Relaxed point defects in PbSnP2S6 (P21)

Each is one defect in a periodic cell, named by the atoms that it adds and removes. Nearby atoms may have rearranged, and its site needn't be the most stable one. Unless it was free, the lattice is the bulk crystal's, which may come from another functional.

One S vacancy (P12Pb6S35Sn6, charge +2), loosely relaxed in r2SCAN:
59
Lattice="6.6479 7.6297 0.01 6.4457 0 9.3994 6.8502 -7.6297 -9.3793" pbc="T T T"
Sn 11.691 -2.145 -9.056
S 12.825 -1.478 -6.554
P 11.317 -0.152 -6.354
S 9.043 -3.099 -4.832
Pb 8.056 -0.149 -4.679
S 11.055 0.705 -4.596
Pb 11.974 -3.93 -4.519
Pb 5.25 -3.786 -4.383
Pb 14.995 -0.31 -4.372
P 8.803 -3.848 -2.987
P 8.754 3.695 -2.969
S 7.378 -5.312 -2.852
S 7.307 2.291 -2.918
S 6.259 -1.563 -2.66
S 12.921 -1.643 -2.611
S 10.446 3.096 -2.052
S 10.48 -4.437 -2.034
S 2.715 -0.844 -1.831
S 9.304 -0.759 -1.783
P 14.614 -2.286 -1.662
P 7.927 -2.245 -1.725
S 16.001 -0.814 -1.739
P 7.929 5.352 -1.736
Sn 14.872 1.874 -0.233
Sn 2.252 1.978 -0.23
S 12.319 -6.886 -0.127
Sn 11.2 -1.789 -0.086
S 5.597 0.796 -0.118
S 12.271 0.857 -0.147
S 7.629 -3.091 0.093
S 14.345 -3.143 0.134
S 7.606 4.588 0.115
Sn 4.611 -1.806 0.196
Sn 8.576 1.864 0.305
P 18.206 1.415 1.529
P 5.358 1.609 1.713
P 11.99 1.624 1.727
S 3.937 3.076 1.779
S 10.56 3.061 1.819
S 10.866 -4.464 1.875
S 9.506 -0.617 1.931
S 2.849 -0.604 2.031
S 16.12 -0.812 2.07
S 7.076 2.237 2.596
S 13.708 2.244 2.584
S 5.961 -1.457 2.801
S 12.573 -1.483 2.848
P 11.171 -0.042 2.946
P 4.538 -0.025 2.985
S 8.867 -3.088 4.596
S 8.939 4.578 4.592
Pb 11.948 3.679 4.66
S 4.283 0.733 4.827
S 10.863 0.754 4.762
Pb 7.971 -0.232 4.857
P 8.595 3.762 6.398
S 7.192 2.304 6.49
S 12.713 5.991 6.704
S 10.278 3.132 7.359

One S vacancy (P12Pb6S35Sn6, charge -2), loosely relaxed in r2SCAN:
59
Lattice="6.6479 7.6297 0.01 6.4457 0 9.3994 6.8502 -7.6297 -9.3793" pbc="T T T"
P 5.992 -5.447 -7.109
S 12.974 -1.158 -6.583
P 11.616 0.349 -6.403
Pb 12 -4.02 -4.915
S 9.008 -2.999 -4.932
Pb 5.392 -4.02 -4.574
Pb 8.229 -0.119 -4.627
Pb 14.956 -0.37 -4.471
S 11.074 0.791 -4.496
P 8.742 -3.789 -3.085
S 7.412 -5.309 -3.004
S 7.337 2.218 -2.877
P 8.77 3.657 -2.948
S 12.935 -1.66 -2.719
S 6.221 -1.532 -2.721
S 10.501 -4.261 -2.233
S 10.427 3.051 -1.978
S 9.325 -0.742 -1.885
P 7.902 -2.171 -1.794
S 2.575 -0.844 -1.779
P 14.497 -2.42 -1.701
S 15.953 -0.992 -1.675
P 7.927 5.255 -1.686
S 11.782 -6.911 -0.732
S 5.665 0.729 -0.096
S 12.256 0.796 -0.074
Sn 16.132 1.798 -0.056
S 7.596 -2.961 0.023
Sn 14.071 -6.034 0.12
S 14.091 -3.191 0.119
Sn 17.942 -1.702 0.081
Sn 8.734 1.912 0.136
S 7.621 4.47 0.148
Sn 4.942 -1.891 0.17
Sn 11.298 -1.795 0.202
S 10.721 -4.396 1.749
P 5.355 1.547 1.73
P 11.993 1.608 1.748
S 3.968 2.977 1.844
S 10.555 3.054 1.816
S 9.473 -0.663 1.987
S 16.365 -0.239 1.983
S 2.833 -0.671 2.144
S 7.082 2.125 2.644
S 13.627 2.252 2.706
S 5.947 -1.573 2.832
S 12.566 -1.46 2.844
P 4.553 -0.098 2.993
P 11.128 -0.038 2.974
S 8.857 -3.132 4.639
S 8.814 4.482 4.616
S 4.397 0.679 4.846
S 10.759 0.682 4.809
Pb 11.799 3.525 4.839
Pb 7.856 -0.277 4.969
P 8.552 3.605 6.435
S 7.051 2.24 6.455
S 12.67 5.787 6.735
S 10.225 2.992 7.306

One S vacancy (P12Pb6S35Sn6, charge -4), loosely relaxed in r2SCAN:
59
Lattice="6.6479 7.6297 0.01 6.4457 0 9.3994 6.8502 -7.6297 -9.3793" pbc="T T T"
Sn 11.717 -1.953 -9.028
P 5.555 -6.114 -7.54
S 10.711 -4.626 -7.508
S 7.324 -5.577 -6.646
S 12.73 -1.626 -6.45
P 11.35 -0.141 -6.302
Pb 8.12 -0.115 -4.86
Pb 6.041 -4.061 -4.494
Pb 14.853 -0.2 -4.479
S 11.048 0.553 -4.476
Pb 11.249 -3.844 -4.178
P 8.578 -2.829 -4.115
S 14.005 1.794 -2.914
P 8.818 3.845 -2.931
S 7.436 2.377 -2.846
S 6.189 -1.275 -2.62
S 12.864 -1.74 -2.506
P 8.023 -2.108 -2.155
S 10.49 3.3 -1.949
S 16.002 -0.978 -1.755
S 2.729 -0.739 -1.756
S 10.742 -4.584 -1.698
P 7.939 5.438 -1.666
P 14.588 -2.402 -1.646
S 9.401 -0.713 -1.639
Sn 15.199 1.961 -0.686
S 7.628 -3.191 -0.422
Sn 4.777 -1.94 -0.358
Sn 11.188 -2.495 -0.294
S 5.647 0.84 -0.06
S 12.127 0.937 -0.108
Sn 2.051 1.88 0.003
S 12.378 -7.012 0.07
S 14.259 -3.202 0.195
S 7.615 4.643 0.158
Sn 8.665 1.755 0.396
P 11.929 1.708 1.686
P 5.322 1.595 1.776
S 10.667 -4.65 1.933
S 10.479 3.14 1.872
S 2.886 -0.721 2.019
S 16.143 -0.723 2.084
S 9.407 -0.53 2.107
S 7.028 2.258 2.648
S 13.595 2.398 2.589
S 5.997 -1.472 2.918
S 12.544 -1.384 2.887
P 4.512 -0.095 2.982
P 11.154 0.062 2.974
S 8.87 -2.967 4.638
Pb 7.935 -0.167 4.707
Pb 11.966 3.618 4.685
S 8.942 4.402 4.683
S 4.181 0.676 4.831
S 10.841 0.867 4.807
P 8.561 3.595 6.464
S 7.127 2.203 6.57
S 12.729 6.096 6.807
S 10.21 3.019 7.492

One S vacancy (P12Pb6S35Sn6, charge +1, atomic moments summing to 0.6 μB), loosely relaxed in r2SCAN:
59
Lattice="6.6479 7.6297 0.01 6.4457 0 9.3994 6.8502 -7.6297 -9.3793" pbc="T T T"
Sn 11.608 -1.885 -9.092
S 12.789 -1.455 -6.51
P 11.363 -0.006 -6.392
Pb 11.862 -3.938 -4.786
S 9.047 -3.12 -4.83
S 11.026 0.762 -4.583
Pb 5.275 -3.867 -4.46
Pb 8.129 -0.149 -4.547
Pb 14.892 -0.287 -4.343
P 8.75 -3.93 -3
P 8.76 3.714 -2.975
S 7.299 -5.338 -2.91
S 7.312 2.299 -2.911
S 6.265 -1.624 -2.656
S 12.911 -1.648 -2.62
S 10.417 -4.544 -2.052
S 10.463 3.115 -2.083
S 2.707 -0.825 -1.836
S 9.337 -0.827 -1.812
S 16.005 -0.843 -1.755
P 7.95 -2.291 -1.731
P 14.594 -2.296 -1.678
P 7.927 5.35 -1.717
S 12.374 -6.889 -0.05
S 5.594 0.782 -0.127
S 12.305 0.787 -0.125
Sn 15.369 2.028 0.046
S 14.334 -3.152 0.123
S 7.646 -3.105 0.103
Sn 11.308 -1.766 0.097
S 7.636 4.578 0.121
Sn 4.577 -1.797 0.183
Sn 8.609 1.856 0.292
P 12.045 -5.993 1.739
S 10.61 -4.569 1.745
P 5.331 1.61 1.697
P 12.007 1.591 1.703
S 10.571 3.036 1.807
S 3.941 3.07 1.794
S 2.833 -0.616 2.013
S 9.508 -0.621 1.957
S 16.168 -0.63 1.997
S 7.076 2.199 2.584
S 13.688 2.242 2.617
S 5.928 -1.475 2.812
S 12.577 -1.49 2.837
P 4.517 -0.026 2.969
P 11.182 -0.04 2.964
S 8.844 -3.07 4.594
S 8.865 4.558 4.571
Pb 11.882 3.618 4.667
Pb 7.894 -0.236 4.837
S 4.267 0.743 4.806
S 10.858 0.733 4.786
P 8.569 3.749 6.384
S 7.156 2.292 6.523
S 12.707 5.996 6.732
S 10.242 3.106 7.334
Sn 8.485 1.861 9.016

One S vacancy (P12Pb6S35Sn6, charge -1, atomic moments summing to 0.5 μB), loosely relaxed in r2SCAN:
59
Lattice="6.6479 7.6297 0.01 6.4457 0 9.3994 6.8502 -7.6297 -9.3793" pbc="T T T"
P 5.795 -5.758 -7.42
S 12.804 -1.369 -6.536
P 11.445 0.155 -6.395
Pb 11.889 -3.986 -4.899
S 9.009 -3.053 -4.87
Pb 5.41 -4.171 -4.846
Pb 14.88 -0.301 -4.467
Pb 8.158 -0.182 -4.537
S 11.033 0.766 -4.506
S 7.35 -5.358 -2.992
P 8.717 -3.878 -3.032
S 7.312 2.291 -2.853
P 8.754 3.723 -2.934
S 6.233 -1.597 -2.656
S 12.911 -1.614 -2.658
S 10.466 -4.419 -2.172
S 10.399 3.104 -1.967
S 16.027 -0.886 -1.796
S 2.671 -0.818 -1.794
S 9.351 -0.819 -1.841
P 14.546 -2.28 -1.692
P 7.91 -2.245 -1.74
P 7.916 5.351 -1.677
S 11.892 -6.838 -0.182
S 12.288 0.74 -0.093
S 5.593 0.777 -0.114
Sn 16.034 1.696 -0.07
Sn 8.663 1.989 0.014
S 14.273 -3.074 0.14
S 7.61 -3.04 0.075
Sn 4.941 -1.908 0.097
Sn 11.255 -1.804 0.218
Sn 17.949 -1.701 0.209
S 7.605 4.543 0.15
P 5.302 1.563 1.725
P 11.997 1.574 1.704
S 10.598 -4.497 1.847
S 3.859 2.977 1.819
S 10.584 3.043 1.78
S 9.501 -0.665 2.009
S 2.813 -0.705 2.087
S 16.18 -0.453 2.063
S 6.992 2.211 2.633
S 13.656 2.233 2.661
S 5.965 -1.502 2.823
S 12.593 -1.473 2.855
P 4.495 -0.093 2.975
P 11.164 -0.04 2.987
Pb 11.982 3.576 4.543
S 8.824 -3.092 4.63
S 8.858 4.512 4.624
S 4.284 0.696 4.818
S 10.837 0.744 4.804
Pb 7.89 -0.272 4.954
P 8.52 3.715 6.431
S 7.06 2.306 6.559
S 12.68 5.957 6.777
S 10.131 3.041 7.451
Sn 8.336 1.938 9.144

One S vacancy (P12Pb6S35Sn6, charge -3, atomic moments summing to 0.5 μB), loosely relaxed in r2SCAN:
59
Lattice="6.6479 7.6297 0.01 6.4457 0 9.3994 6.8502 -7.6297 -9.3793" pbc="T T T"
Sn 11.734 -1.952 -9.021
P 5.58 -6.095 -7.561
S 10.724 -4.601 -7.508
S 7.298 -5.479 -6.646
S 12.781 -1.593 -6.438
P 11.396 -0.112 -6.309
Pb 8.18 -0.273 -4.762
Pb 5.573 -3.94 -4.704
Pb 14.878 -0.141 -4.553
S 11.112 0.655 -4.495
Pb 11.219 -3.868 -4.143
P 8.386 -3.348 -3.928
S 7.594 -5.369 -3.036
S 7.45 2.32 -2.906
P 8.822 3.797 -2.942
S 6.137 -1.382 -2.599
S 12.882 -1.63 -2.511
P 7.932 -2.255 -2.07
S 10.503 3.249 -1.977
S 9.384 -0.856 -1.846
S 16.018 -0.882 -1.764
P 14.607 -2.303 -1.657
S 2.707 -0.769 -1.742
P 7.937 5.389 -1.674
S 10.815 -4.571 -1.642
Sn 15.283 1.994 -0.593
Sn 11.229 -2.414 -0.325
Sn 4.74 -1.956 -0.326
S 7.626 -3.176 -0.247
S 5.597 0.825 -0.074
S 12.203 0.877 -0.108
Sn 2.07 1.963 -0.039
S 12.4 -7.009 0.066
S 7.615 4.579 0.148
S 14.282 -3.129 0.175
Sn 8.662 1.724 0.423
P 11.975 1.641 1.69
P 5.309 1.594 1.762
S 10.647 -4.65 1.911
S 10.508 3.066 1.863
S 2.829 -0.674 2.096
S 16.172 -0.725 2.13
S 9.413 -0.582 2.107
S 7.039 2.229 2.62
S 13.613 2.308 2.655
S 5.963 -1.464 2.935
S 12.554 -1.452 2.923
P 4.498 -0.071 3.004
P 11.154 0.007 2.982
S 8.901 -2.98 4.633
Pb 7.924 -0.161 4.723
Pb 11.936 3.579 4.679
S 8.949 4.54 4.652
S 10.836 0.821 4.81
S 4.194 0.72 4.858
P 8.564 3.703 6.428
S 7.14 2.294 6.513
S 12.73 6.048 6.797
S 10.21 3.095 7.448

One S vacancy (P12Pb6S35Sn6, charge -5, atomic moments summing to 0.6 μB), loosely relaxed in r2SCAN:
59
Lattice="6.6479 7.6297 0.01 6.4457 0 9.3994 6.8502 -7.6297 -9.3793" pbc="T T T"
Sn 11.662 -1.893 -9.085
S 7.343 -5.574 -6.737
S 12.735 -1.603 -6.506
P 11.367 -0.115 -6.366
Pb 8.139 -0.129 -4.837
Pb 6.062 -3.942 -4.601
P 8.661 -2.8 -4.463
S 11.077 0.579 -4.538
Pb 14.792 -0.085 -4.37
Pb 11.243 -3.857 -4.282
S 13.943 1.959 -2.866
P 8.818 3.808 -2.911
S 7.412 2.363 -2.821
S 6.273 -1.544 -2.69
S 12.894 -1.719 -2.494
P 8.182 -2.371 -2.308
S 10.48 3.18 -1.957
S 2.73 -0.771 -1.769
S 9.374 -0.77 -1.753
S 10.589 -4.399 -1.728
S 15.998 -0.948 -1.748
P 7.968 5.422 -1.656
P 14.609 -2.4 -1.628
Sn 15.115 2.082 -0.565
Sn 11.105 -2.317 -0.361
Sn 5.095 -2.249 -0.364
S 7.575 -3.151 -0.058
S 12.166 0.961 -0.057
S 12.345 -6.962 -0.014
S 5.677 0.791 -0.038
Sn 2.057 1.829 0.082
S 14.304 -3.209 0.202
S 7.623 4.62 0.165
Sn 8.608 1.806 0.387
P 11.923 1.706 1.749
P 11.995 -6.084 1.797
P 5.338 1.557 1.779
S 3.882 2.984 1.849
S 10.673 -4.622 1.906
S 10.466 3.134 1.903
S 16.164 -0.665 2
S 2.836 -0.684 2.084
S 9.392 -0.539 2.124
S 7.03 2.246 2.659
S 13.567 2.375 2.698
S 12.558 -1.359 2.871
S 5.942 -1.486 3.012
P 4.476 -0.09 3.022
P 11.129 0.045 2.992
S 8.886 -3.003 4.66
S 8.922 4.455 4.695
Pb 7.957 -0.202 4.83
S 10.84 0.82 4.845
Pb 11.881 3.625 4.775
S 4.153 0.729 4.865
P 8.559 3.604 6.464
S 7.116 2.222 6.558
S 12.725 6.041 6.816
S 10.223 3.016 7.459

One interstitial Pb atom (P12Pb7S36Sn6, charge +2), loosely relaxed in r2SCAN:
61
Lattice="6.6479 7.6297 0.01 6.4457 0 9.3994 6.8502 -7.6297 -9.3793" pbc="T T T"
S 9.931 -1.008 -7.144
S 7.259 -5.417 -6.785
S 13.035 -1.464 -6.523
P 11.547 -0.106 -6.315
Pb 12.205 -3.971 -4.86
S 9.116 -3.05 -4.842
Pb 5.387 -4.099 -4.603
Pb 8.067 -0.177 -4.56
Pb 14.862 -0.232 -4.503
S 11.178 0.674 -4.508
P 8.8 -3.843 -3.047
P 8.75 3.756 -3.028
S 7.325 2.321 -2.861
S 7.423 -5.322 -2.84
S 6.254 -1.666 -2.66
S 12.992 -1.642 -2.693
S 10.534 -4.361 -2.095
S 10.425 3.168 -2.061
P 14.608 -2.415 -1.769
P 7.958 -2.242 -1.77
S 2.714 -0.782 -1.826
S 9.3 -0.731 -1.842
S 16.052 -0.966 -1.72
P 7.97 5.383 -1.74
S 11.78 0.89 -0.162
Sn 15.764 2.237 -0.209
S 12.175 -6.841 -0.113
S 5.644 0.734 -0.142
S 14.188 -3.251 0.043
Sn 8.67 2.032 -0.012
S 7.864 -3.032 0.119
Sn 18.187 -1.937 0.067
Sn 4.513 -1.787 0.094
Sn 2.121 1.865 0.079
S 7.718 4.606 0.118
Sn 10.759 -1.857 0.152
Pb 14.187 -0.34 0.674
P 12.015 -6.076 1.748
P 5.372 1.561 1.674
P 11.795 1.68 1.718
S 3.964 3.033 1.75
S 10.557 -4.639 1.889
S 10.452 3.148 1.901
S 2.88 -0.633 2.001
S 9.373 -0.613 2.099
S 13.616 2.114 2.477
S 7.062 2.218 2.576
S 5.953 -1.519 2.854
S 12.515 -1.444 2.873
P 4.57 -0.049 2.973
P 11.081 0.016 3.009
S 8.833 -3.076 4.55
S 8.934 4.526 4.597
Pb 7.845 -0.198 4.766
S 4.289 0.758 4.786
S 10.815 0.758 4.838
Pb 11.81 3.665 4.763
S 7.119 2.252 6.422
P 8.599 3.623 6.372
S 12.684 6.001 6.798
S 10.247 3.02 7.36

One interstitial Pb atom (P12Pb7S36Sn6, charge -4), relaxed in r2SCAN:
61
Lattice="6.6479 7.6297 0.01 6.4457 0 9.3994 6.8502 -7.6297 -9.3793" pbc="T T T"
S 10.76 -4.552 -7.567
P 12.387 1.193 -7.543
S 9.869 -0.909 -7.369
S 7.419 -5.777 -6.609
S 13.02 -1.851 -6.415
P 11.586 -0.463 -6.319
Pb 7.782 -0.543 -4.973
Pb 5.365 -4.261 -4.873
S 9.244 -3.024 -4.713
Pb 12.142 -3.963 -4.591
S 11.249 0.273 -4.503
Pb 14.832 -0.296 -4.217
S 7.411 2.397 -3.051
P 8.766 3.883 -3.128
P 8.901 -3.744 -2.86
S 7.501 -5.224 -2.781
S 6.306 -1.513 -2.747
S 13.257 -1.706 -2.394
S 10.39 3.312 -2.08
S 10.583 -4.213 -1.887
S 2.734 -0.715 -1.944
S 16.483 0.023 -1.866
P 7.939 5.505 -1.871
P 7.92 -2.099 -1.706
S 9.408 -0.746 -1.603
P 14.781 -2.658 -1.334
Sn 17.456 -1.8 -0.426
S 11.975 1.618 -0.254
Sn 15.226 1.436 -0.19
S 5.725 0.885 -0.118
Sn 8.799 2.238 -0.1
S 7.556 4.708 -0.07
S 12.628 -7.171 0.042
S 7.429 -2.94 0.045
S 13.795 -3.795 0.064
Sn 4.8 -1.785 0.109
Sn 10.403 -2.284 0.446
Sn 2.017 1.638 0.365
Pb 13.077 -0.933 0.656
P 11.8 2.243 1.649
P 5.378 1.69 1.689
S 10.337 3.652 1.76
S 10.7 -5.074 1.938
S 9.459 -0.196 1.938
S 2.933 -0.67 2.01
P 11.313 0.384 2.644
S 7.029 2.353 2.633
S 13.508 2.744 2.576
S 6.026 -1.394 2.763
P 4.597 0.026 2.928
S 12.663 -2.214 3.133
S 8.996 -2.973 4.45
S 11.013 0.903 4.621
Pb 8.169 -0.079 4.66
S 4.273 0.753 4.748
Pb 11.812 3.735 4.828
S 8.88 4.558 4.779
S 7.19 2.109 6.403
P 8.615 3.54 6.514
S 12.742 6.162 6.554
S 10.341 2.863 7.296

One interstitial Pb atom (P12Pb7S36Sn6, charge -3, atomic moments summing to 0.5 μB), loosely relaxed in r2SCAN:
61
Lattice="6.6479 7.6297 0.01 6.4457 0 9.3994 6.8502 -7.6297 -9.3793" pbc="T T T"
S 10.751 -4.562 -7.562
P 12.379 1.245 -7.571
S 7.419 -5.761 -6.631
S 12.992 -1.808 -6.469
P 11.566 -0.409 -6.339
Pb 7.826 -0.48 -4.856
Pb 5.311 -4.271 -4.839
Pb 12.214 -3.973 -4.693
S 9.337 -2.977 -4.695
S 11.243 0.326 -4.518
Pb 14.77 -0.319 -4.22
P 8.757 3.844 -3.093
S 7.37 2.385 -3.013
P 8.891 -3.706 -2.886
S 7.487 -5.176 -2.829
S 6.306 -1.509 -2.677
S 13.198 -1.73 -2.398
S 10.386 3.262 -2.056
S 2.749 -0.755 -1.897
S 16.436 -0.019 -1.904
S 10.52 -4.242 -1.819
P 7.935 5.478 -1.849
P 7.959 -2.069 -1.7
S 9.432 -0.69 -1.662
P 14.731 -2.672 -1.357
Sn 17.42 -1.779 -0.399
Sn 15.38 1.711 -0.358
S 12.064 1.508 -0.273
S 5.699 0.876 -0.134
Sn 8.742 2.248 -0.079
S 12.591 -7.144 0.021
S 7.54 4.691 -0.041
S 13.765 -3.8 0.065
S 7.608 -2.902 0.096
Sn 4.748 -1.772 0.121
Sn 10.45 -2.165 0.357
Sn 2.003 1.64 0.361
Pb 13.241 -0.995 0.882
P 11.816 2.171 1.599
P 5.359 1.672 1.675
S 10.367 3.602 1.742
S 10.702 -4.995 1.897
S 9.42 -0.241 1.936
S 16.279 -0.851 2.041
S 2.954 -0.699 1.96
P 11.28 0.337 2.625
S 7.026 2.34 2.607
S 13.501 2.647 2.585
S 6.04 -1.407 2.773
P 4.605 0.003 2.923
S 12.735 -2.21 3.243
S 8.97 -3.013 4.482
S 11.008 0.868 4.597
Pb 8.146 -0.11 4.695
S 4.259 0.727 4.733
Pb 11.796 3.704 4.807
S 8.825 4.543 4.767
S 7.17 2.08 6.406
P 8.588 3.519 6.505
S 12.752 6.148 6.568
S 10.328 2.888 7.287

One interstitial Pb atom (P12Pb7S36Sn6, charge +3, atomic moments summing to 0.7 μB), relaxed in r2SCAN:
61
Lattice="6.6479 7.6297 0.01 6.4457 0 9.3994 6.8502 -7.6297 -9.3793" pbc="T T T"
Pb 8.553 -2.969 -7.074
S 12.661 -1.474 -6.572
S 7.216 -5.473 -6.547
P 11.307 0.016 -6.432
Pb 12.244 -3.983 -4.78
S 10.916 0.716 -4.605
Pb 5.198 -4.033 -4.501
Pb 14.784 -0.209 -4.499
S 9.473 -2.86 -4.381
Pb 7.889 0.029 -4.283
S 7.36 -5.298 -2.93
P 8.681 3.718 -2.947
P 8.806 -3.924 -2.777
S 12.815 -1.699 -2.754
S 7.155 2.389 -2.754
S 6.226 -1.703 -2.552
S 10.346 3.054 -2.009
S 2.826 -0.869 -1.896
P 14.497 -2.334 -1.816
S 10.386 -4.615 -1.739
S 15.849 -0.854 -1.725
P 7.96 5.414 -1.717
P 7.89 -2.289 -1.571
S 9.218 -0.751 -1.617
Sn 2.379 1.639 -0.395
S 13.966 -3.458 -0.189
S 12.438 -6.759 -0.076
S 5.508 0.696 -0.142
S 12.471 0.705 -0.105
Sn 11.222 -1.811 -0.009
Sn 18.229 -1.737 -0.036
Sn 8.586 1.976 0.093
S 7.675 4.672 0.148
Sn 4.533 -1.901 0.218
S 7.572 -3.103 0.265
Sn 15.361 2.097 0.302
S 4.046 3.12 1.581
P 12.045 -5.984 1.742
P 5.332 1.546 1.682
P 12.069 1.513 1.692
S 10.668 -4.48 1.812
S 16.129 -0.365 1.765
S 10.621 2.942 1.777
S 9.541 -0.674 2.005
S 2.782 -0.602 1.989
S 7.06 2.131 2.56
S 13.721 2.185 2.677
S 5.855 -1.463 2.877
S 12.548 -1.616 3.035
P 11.208 -0.085 2.98
P 4.439 -0.007 2.993
S 8.834 4.561 4.485
S 8.76 -3.167 4.595
Pb 11.767 3.653 4.566
Pb 7.964 -0.258 4.688
S 10.935 0.736 4.79
S 4.129 0.804 4.797
P 8.569 3.721 6.297
S 7.231 2.198 6.396
S 12.729 6.11 6.783
S 10.271 3.2 7.257

One interstitial Sn atom (P12Pb6S36Sn7, charge +2), loosely relaxed in r2SCAN:
61
Lattice="6.6479 7.6297 0.01 6.4457 0 9.3994 6.8502 -7.6297 -9.3793" pbc="T T T"
S 9.908 -0.975 -7.211
S 7.243 -5.417 -6.821
S 13.02 -1.461 -6.524
P 11.527 -0.114 -6.336
S 9.099 -3.041 -4.874
Pb 12.216 -3.952 -4.837
Pb 5.35 -4.11 -4.585
Pb 8.098 -0.182 -4.53
Pb 14.868 -0.237 -4.546
S 11.147 0.67 -4.527
P 8.801 -3.843 -3.078
P 8.767 3.758 -3.013
S 7.439 -5.336 -2.863
S 7.347 2.319 -2.847
S 6.249 -1.681 -2.658
S 13.02 -1.592 -2.678
S 10.549 -4.351 -2.143
S 10.447 3.168 -2.054
P 7.958 -2.263 -1.778
S 16.105 -0.921 -1.764
S 2.706 -0.77 -1.796
S 9.297 -0.749 -1.84
P 14.637 -2.343 -1.746
P 7.979 5.378 -1.718
Sn 15.803 2.079 -0.296
S 12.145 -6.822 -0.139
S 5.672 0.745 -0.139
S 11.798 0.846 -0.145
Sn 18.098 -1.929 -0.026
Sn 8.642 2.026 -0.011
S 14.241 -3.156 0.081
S 7.895 -3.087 0.094
Sn 4.538 -1.778 0.067
S 7.714 4.59 0.127
Sn 10.685 -1.966 0.179
Sn 2.062 1.885 0.171
Sn 14.088 -0.284 0.801
P 11.982 -6.077 1.732
P 5.383 1.565 1.68
P 11.787 1.676 1.711
S 3.968 3.032 1.763
S 10.503 -4.674 1.888
S 10.477 3.159 1.905
S 2.899 -0.628 1.999
S 9.368 -0.636 2.122
S 13.643 2.043 2.441
S 7.074 2.228 2.578
S 12.54 -1.432 2.819
S 5.968 -1.521 2.871
P 4.59 -0.049 2.977
P 11.079 0.015 3.004
S 8.847 -3.065 4.567
S 8.929 4.528 4.605
Pb 7.835 -0.174 4.782
S 10.841 0.726 4.847
S 4.309 0.769 4.784
Pb 11.776 3.669 4.811
P 8.602 3.66 6.406
S 7.121 2.291 6.456
S 12.7 5.996 6.796
S 10.265 3.052 7.362

One interstitial Sn atom (P12Pb6S36Sn7, charge +4), loosely relaxed in r2SCAN:
61
Lattice="6.6479 7.6297 0.01 6.4457 0 9.3994 6.8502 -7.6297 -9.3793" pbc="T T T"
P 5.711 -5.984 -7.579
S 7.355 -5.342 -6.694
S 12.863 -1.516 -6.561
P 11.471 -0.048 -6.416
S 9.127 -3.137 -4.754
Pb 12.134 -4.022 -4.706
Pb 14.779 -0.237 -4.654
Pb 5.204 -3.836 -4.598
S 11.129 0.68 -4.587
Pb 8.223 -0.128 -4.442
P 8.741 3.75 -3.017
P 8.816 -3.887 -2.94
S 7.311 2.313 -2.884
S 7.313 -5.306 -2.839
S 6.242 -1.61 -2.743
S 13.011 -1.468 -2.561
S 10.411 3.153 -2.064
S 10.487 -4.547 -1.991
S 16.272 -0.875 -1.878
P 7.909 -2.21 -1.784
S 2.655 -0.768 -1.798
S 9.321 -0.798 -1.786
P 7.924 5.39 -1.771
P 14.64 -2.167 -1.643
Sn 16.516 1.044 -0.16
Sn 13.993 2.223 -0.211
S 12.372 -6.812 -0.074
S 5.64 0.76 -0.129
S 11.926 0.867 -0.118
Sn 8.488 1.855 -0.112
Sn 2.11 2.059 -0.007
S 7.565 -2.963 0.123
Sn 4.411 -1.796 0.097
S 7.663 4.539 0.088
Sn 4.97 5.244 0.112
S 14.38 -2.953 0.202
Sn 11.387 -2.177 0.418
P 5.399 1.569 1.706
S 10.591 -4.668 1.757
P 11.743 1.636 1.815
S 3.994 3.077 1.779
S 16.255 -0.599 1.909
S 10.373 3.07 1.937
S 9.458 -0.758 2
S 2.832 -0.572 2.013
S 13.592 2.211 2.452
S 7.09 2.208 2.597
S 12.569 -1.48 2.823
S 5.918 -1.489 2.867
P 11.077 -0.1 3.016
P 4.527 -0.02 2.987
S 8.824 -3.071 4.542
Pb 11.772 3.802 4.646
Pb 7.89 -0.149 4.736
S 8.943 4.619 4.658
S 10.817 0.666 4.832
S 4.24 0.806 4.791
P 8.612 3.814 6.488
S 7.19 2.389 6.571
S 12.666 6.013 6.754
S 10.273 3.144 7.453

One interstitial Sn atom (P12Pb6S36Sn7, charge -2), loosely relaxed in r2SCAN:
61
Lattice="6.6479 7.6297 0.01 6.4457 0 9.3994 6.8502 -7.6297 -9.3793" pbc="T T T"
P 5.814 -6.237 -7.579
S 7.423 -5.571 -6.56
S 12.926 -1.648 -6.308
P 11.555 -0.204 -6.333
S 9.002 -2.946 -4.855
Pb 5.445 -4.171 -4.833
Pb 12.025 -3.939 -4.683
Pb 8.196 -0.095 -4.639
S 11.188 0.657 -4.526
Pb 15.021 -0.16 -4.23
P 8.783 3.776 -3.059
P 8.762 -3.71 -2.993
S 7.419 -5.226 -2.859
S 7.38 2.318 -2.895
S 6.218 -1.446 -2.832
S 13.344 -1.679 -2.52
S 10.546 -4.118 -2.135
S 10.457 3.217 -2.103
S 2.665 -0.771 -1.929
P 7.795 -2.102 -1.783
S 16.598 0.153 -1.827
P 7.955 5.381 -1.767
S 9.279 -0.715 -1.723
P 14.904 -2.595 -1.428
Sn 17.632 -1.691 -0.476
S 5.687 0.764 -0.14
S 11.865 1.332 -0.149
S 14.006 -3.759 0.035
S 7.352 -2.96 -0.033
S 12.742 -7.094 0.084
Sn 10.452 -2.431 0.133
Sn 4.744 -1.849 0.103
Sn 15.266 1.197 0.053
Sn 8.765 2.097 0.053
S 7.648 4.616 0.064
Sn 13.042 -1.044 0.208
Sn 2.223 1.658 0.168
P 5.413 1.595 1.683
S 10.799 -4.829 1.831
P 11.849 1.871 1.785
S 3.999 3.034 1.786
S 9.393 -0.488 2.023
S 10.43 3.302 1.96
S 2.895 -0.677 2.061
S 16.259 -0.685 2.065
S 7.101 2.24 2.585
S 5.991 -1.527 2.747
S 13.567 2.351 2.684
P 4.607 -0.06 2.925
S 12.545 -1.275 2.986
P 11.061 0.134 2.953
S 8.874 -3.076 4.505
Pb 7.909 -0.137 4.731
S 4.435 0.689 4.764
S 10.712 0.875 4.786
Pb 11.857 3.693 4.804
S 9.023 4.63 4.76
S 7.153 2.204 6.312
P 8.643 3.569 6.45
S 12.688 5.986 6.695
S 10.312 2.827 7.318
